Relaxed surfaces of MgRb2Zn2Si2H10 (C2/m)

Miller indices refer to the conventional cell with roughly a = 9.9 Å, b = 5.6 Å, c = 10.0 Å, beta = 102.4°. A slab's termination, or an adsorbate's site, needn't be the most stable one. Unless it was free, the lattice is the bulk crystal's, which may come from another functional.

A (110) slab (60 H, 6 Mg, 12 Rb, 12 Si and 12 Zn atoms), relaxed in r2SCAN with the first 40 atoms held:
102
Lattice="10.2043 0 0 2.4023 11.1529 0 0 0 30.4564" pbc="T T F"
H 5.265 0.487 12.245
H 6.466 6.064 12.245
Mg 10.204 2.828 12.802
Mg 11.405 8.405 12.802
H 4.939 5.169 13.359
H 6.14 10.745 13.359
H 0.543 1.128 13.793
H 1.254 4.026 13.792
H 1.744 6.704 13.793
H 2.455 9.602 13.792
Rb 7.321 0.468 14.178
Rb 8.522 6.045 14.178
H 8.95 3.099 14.332
H 10.151 8.676 14.332
Zn 1.999 5.261 14.634
Zn 3.2 10.838 14.634
Si 4.398 5.052 14.756
Si 5.599 10.628 14.756
H 5.265 2.159 15.113
H 6.466 7.735 15.113
H 3.738 0.749 15.343
H 4.939 6.325 15.343
Si 5.806 3.433 15.7
Si 7.007 9.009 15.7
Zn 8.206 3.223 15.822
Zn 9.407 8.799 15.822
H 1.254 5.385 16.124
H 2.455 10.961 16.124
Rb 1.682 2.44 16.279
Rb 2.883 8.016 16.279
H 8.46 1.78 16.663
H 8.95 4.459 16.664
H 9.661 7.356 16.663
H 10.151 10.035 16.664
H 5.265 3.315 17.097
H 6.466 8.892 17.097
Mg 9.003 0.08 17.654
Mg 10.204 5.656 17.654
H 3.738 2.421 18.211
H 4.939 7.997 18.211
H 5.818 6.319 8.097
H 4.45 1.462 8.203
H 3.148 9.295 8.633
H 2.178 6.846 8.946
H 6.509 8.361 8.989
Rb 9.848 8.357 9.119
H 0.856 1.177 9.183
Rb 8.708 2.949 9.257
Si 5.639 7.172 9.321
Zn 3.289 7.852 9.45
H 10.209 5.403 9.63
H 11.218 10.932 9.592
Si 4.224 1.727 9.663
H 4.811 3.109 9.812
Mg 2.825 10.558 9.93
Zn 1.991 1.436 10.404
H 6.499 4.522 10.587
H 7.551 10.085 10.557
Si 5.704 0.318 10.822
Si 7.012 5.921 10.83
Zn 8.059 0.163 11.004
Rb 2.723 4.928 11.049
Zn 9.418 5.75 10.979
H 2.662 8.416 11.047
H 4.138 11.076 11.175
H 1.282 2.557 11.391
H 8.858 1.429 11.736
H 10.182 7.052 11.776
H 10.693 9.943 11.923
H 9.497 4.389 11.964
Rb 5.133 8.523 12.367
Rb 7.474 11.114 18.089
H 10.912 4.095 18.492
H 12.118 9.694 18.533
H 10.227 1.433 18.681
H 11.55 7.055 18.72
H 8.923 5.928 19.065
H 8.469 8.561 19.281
H 7.542 0.068 19.409
Rb 7.481 3.556 19.407
Zn 0.787 2.734 19.478
Zn 2.146 8.321 19.453
Si 3.192 2.563 19.627
Si 4.5 8.167 19.635
H 3.705 3.962 19.87
H 5.056 9.552 19.899
Zn 8.213 7.048 20.052
Mg 9.782 9.079 20.526
H 5.393 5.375 20.644
H 10.2 3.082 20.826
Si 5.981 6.757 20.793
H 11.593 8.705 20.864
Zn 6.915 0.632 21.006
Si 4.566 1.312 21.135
Rb 1.496 5.535 21.199
Rb 0.356 0.127 21.337
H 9.349 7.308 21.274
H 3.695 0.123 21.467
H 8.026 1.638 21.511
H 9.458 10.343 21.824
H 5.755 7.022 22.253
H 4.386 2.165 22.359

A (110) slab (30 H, 3 Mg, 6 Rb, 6 Si and 6 Zn atoms), relaxed in r2SCAN with the first 33 atoms held:
51
Lattice="5.7043 0 0 -2.1487 9.9755 0 0 0 33.2216" pbc="T T F"
H 1.548 0.889 12.263
H 4.269 0.974 12.262
Rb 0.765 7.654 12.648
H 3.555 8.692 12.802
Zn 2.905 1.442 13.104
Si 2.605 3.831 13.226
H -0.454 5.288 13.584
H 1.245 4.092 13.813
Si 3.891 5.549 14.17
Zn 3.59 7.938 14.292
H 2.941 0.688 14.594
Rb 0.025 1.726 14.749
H 2.226 8.406 15.134
H -0.757 8.491 15.133
H 4.119 5.045 15.567
Mg 0.791 9.38 16.124
H -0.389 3.74 16.681
H 4.487 0.293 17.115
H 1.505 0.379 17.114
Rb 3.705 7.058 17.5
H 0.79 8.097 17.654
Zn 0.14 0.846 17.956
Si -0.16 3.236 18.079
H 2.485 4.693 18.436
H 4.185 3.496 18.665
Si 1.126 4.953 19.022
Zn 0.826 7.343 19.144
H 0.176 0.092 19.446
Rb 2.965 1.131 19.601
H -0.539 7.81 19.986
H 2.183 7.896 19.986
H 1.355 4.449 20.42
Mg 3.731 8.784 20.976
H 2.778 1.542 9.459
Zn 2.775 0.171 10.149
H -0.705 9.168 10.379
H 1.97 9.201 10.441
Mg 3.537 9.931 11.401
H 2.358 4.323 11.824
H 3.611 2.93 21.513
H -0.476 9.438 22.054
H 2.362 9.277 22.224
H 1.638 2.792 22.675
Si 3.105 2.424 22.844
Rb 1.11 6.015 22.925
Zn 0.932 9.949 22.944
H -0.265 3.731 24.106
Si 3.965 4.119 24.282
H 0.832 9.206 24.37
Rb 0.206 0.896 24.514
H 3.811 3.442 25.639

A (100) slab (30 H, 3 Mg, 6 Rb, 6 Si and 6 Zn atoms), relaxed in r2SCAN:
51
Lattice="5.6161 0 0 0 10.2043 0 0 0 31.2358" pbc="T T F"
H 0 7.725 7.94
Rb 2.808 6.602 7.969
H 1.151 4.338 8.673
H 4.465 4.338 8.673
Si 0 4.813 9.539
Zn 0 7.294 9.503
H 1.399 7.929 10.261
H 4.217 7.929 10.261
Mg 2.808 9.1 11.111
H 1.403 0.193 11.423
H 4.214 0.193 11.423
Si 0 3.364 11.412
Zn 0 0.963 11.908
H 1.137 4.005 12.175
H 4.479 4.005 12.175
Rb 0 7.185 12.824
H 2.808 8.348 12.824
Rb 2.808 2.073 13.45
H 0 0.776 13.64
H 1.664 5.211 13.884
H 3.952 5.211 13.884
Zn 2.808 8.198 14.487
Si 2.808 5.787 14.676
H 1.443 8.923 15.074
H 4.174 8.923 15.074
Mg 0 0 15.618
H 1.443 1.282 16.162
H 4.174 1.282 16.162
Si 2.808 4.417 16.56
Zn 2.808 2.006 16.749
H 1.664 4.993 17.352
H 3.952 4.993 17.352
H 0 9.428 17.596
Rb 2.808 8.131 17.786
H 2.808 1.857 18.411
Rb 0 3.019 18.412
H 1.137 6.199 19.061
H 4.479 6.199 19.061
Zn 0 9.241 19.327
Si 0 6.841 19.823
H 1.403 10.011 19.813
H 4.214 10.011 19.813
Mg 2.808 1.104 20.125
H 1.399 2.275 20.975
H 4.217 2.275 20.975
Zn 0 2.911 21.733
Si 0 5.392 21.697
H 1.151 5.866 22.563
H 4.465 5.866 22.563
H 0 2.48 23.296
Rb 2.808 3.602 23.267

A (11-1) slab (30 H, 3 Mg, 6 Rb, 6 Si and 6 Zn atoms), relaxed in r2SCAN with the first 21 atoms held:
51
Lattice="5.7043 0 0 0.791 10.5606 0 0 0 30.336" pbc="T T F"
H 0.79 10.124 12.533
Rb 5.73 3.131 12.88
Rb 3.705 9.13 12.873
H 2.941 2.137 13.219
H 5.316 5.807 13.671
Zn 0.826 10.139 14.203
H 4.375 0.38 14.736
H 1.392 0.456 14.696
H 2.485 7.459 14.791
Si 5.544 6.001 15.143
Mg 2.94 1.7 15.168
Si 1.126 7.96 15.192
H 4.185 6.502 15.545
H 4.487 2.945 15.64
H 1.505 3.02 15.6
Zn 5.845 3.823 16.133
H 1.355 8.155 16.665
H 2.939 1.264 17.117
Rb 0.15 0.27 17.456
Rb 2.965 4.831 17.463
H 5.88 3.838 17.803
H 3.635 8.163 8.019
Rb 0.756 6.976 8.638
H 2.929 4.011 8.834
Zn 3.587 8.383 9.608
H 2.164 9.252 10.036
H 4.996 9.249 10.132
H 1.164 4.519 10.234
Si 2.641 4.178 10.306
Mg 0.791 10.484 10.735
Si 3.61 6.262 10.886
H 4.318 1.288 11.026
H 1.516 1.16 11.11
H 5.062 5.875 11.081
Zn 2.889 2.064 11.468
H 3.189 6.381 12.33
H 3.481 7.581 18.006
Zn 2.99 1.337 18.868
H 4.363 2.24 19.226
H 1.562 2.113 19.31
H 1.608 8.086 19.255
Si 3.06 7.7 19.45
Mg 5.879 3.478 19.601
Si 4.03 9.783 20.03
H 5.506 9.443 20.102
H 1.674 4.712 20.204
H 4.506 4.71 20.299
Zn 3.083 5.578 20.728
H 3.741 9.95 21.502
Rb 5.914 6.986 21.698
H 3.035 5.798 22.317

A (20-1) slab (60 H, 6 Mg, 12 Rb, 12 Si and 12 Zn atoms), relaxed in r2SCAN with the first 36 atoms held:
102
Lattice="10.5902 0 0 -2.9783 10.8302 0 0 0 30.3437" pbc="T T F"
Mg 8.675 2.386 12.765
Mg 7.186 7.801 12.765
H 4.403 0.02 13.713
H 3.794 2.234 13.713
H 2.913 5.435 13.713
H 2.305 7.649 13.713
H 9.884 1.206 13.829
H 9.111 4.018 13.829
Rb 5.551 4.439 13.81
H 8.395 6.621 13.829
H 7.622 9.433 13.829
Rb 4.062 9.854 13.81
H 7.318 2.013 14.243
H 5.829 7.428 14.243
Si 4.192 1.153 14.678
Zn 9.093 5.413 14.748
Si 2.703 6.568 14.678
Zn 7.604 10.828 14.748
Zn 6.342 1.744 15.596
Zn 4.853 7.159 15.596
Si 2.142 0.589 15.666
Si 0.653 6.004 15.666
H 8.116 5.144 16.1
H 6.627 10.559 16.1
H 7.04 0.536 16.515
Rb -0.707 2.718 16.533
H 6.324 3.139 16.515
H 5.551 5.951 16.515
Rb -2.196 8.133 16.533
H 4.835 8.554 16.515
H 1.931 1.722 16.631
H 1.051 4.923 16.631
H 0.442 7.137 16.631
H -0.438 10.338 16.631
Mg 6.76 4.771 17.579
Mg 5.271 10.186 17.579
H 0.515 1.881 8.432
H 3.342 8.826 8.417
H 4.448 5.18 8.614
H -1.786 8.066 8.725
H 5.578 0.174 8.778
Rb 7.787 2.49 8.785
H 4.988 2.954 8.828
Rb 6.121 7.523 8.984
H -0.516 4.114 9.236
H 6.054 10.577 9.36
Si 3.036 9.782 9.546
Mg 0.072 0.505 9.575
Zn 0.6 3.077 9.634
Si 4.741 4.165 9.699
H 7.837 5.292 9.655
H -1.458 10.4 9.943
Zn -1.142 8.756 9.99
Si 2.619 3.842 10.643
Si 1.182 8.845 10.651
Zn 5.059 10.262 10.73
Zn 6.789 4.86 10.783
H -0.183 2.002 10.878
H 1.789 7.521 11.036
H 2.37 5.217 11.201
Rb -0.453 5.801 11.448
H -2.034 8.3 11.421
H 5.839 9.071 11.61
H 8.06 0.816 11.68
H 7.571 3.61 11.684
H 6.581 6.181 11.812
H 2.944 3.146 11.945
H 1.289 9.529 12
Rb 2.103 0.554 12.227
Rb 4.231 1.187 18.117
H 2.066 3.044 18.343
H 0.412 9.426 18.399
H 7.365 6.391 18.532
H 8.864 0.926 18.664
H 8.107 3.501 18.734
H 6.374 8.962 18.66
H 5.39 4.272 18.923
Rb 3.808 6.771 18.896
H 0.985 7.355 19.143
H 1.567 5.051 19.308
H 3.538 10.57 19.466
Zn 8.886 2.31 19.614
Zn 7.156 7.712 19.561
Si 2.173 3.727 19.693
Si 0.736 8.73 19.701
H 4.813 2.172 20.401
Zn 4.497 3.816 20.354
Si -1.385 8.408 20.644
H 6.109 7.28 20.688
Zn 2.755 9.495 20.709
Mg 6.262 1.237 20.769
Si 0.319 2.79 20.798
H 7.892 1.995 20.984
H 3.871 8.458 21.107
Rb 7.825 5.05 21.359
H -1.632 9.618 21.515
H 0.756 1.568 21.566
H 5.142 4.506 21.619
Rb 6.159 10.082 21.559
H -1.092 7.392 21.729
H 0.013 3.746 21.927
H 2.84 10.691 21.912
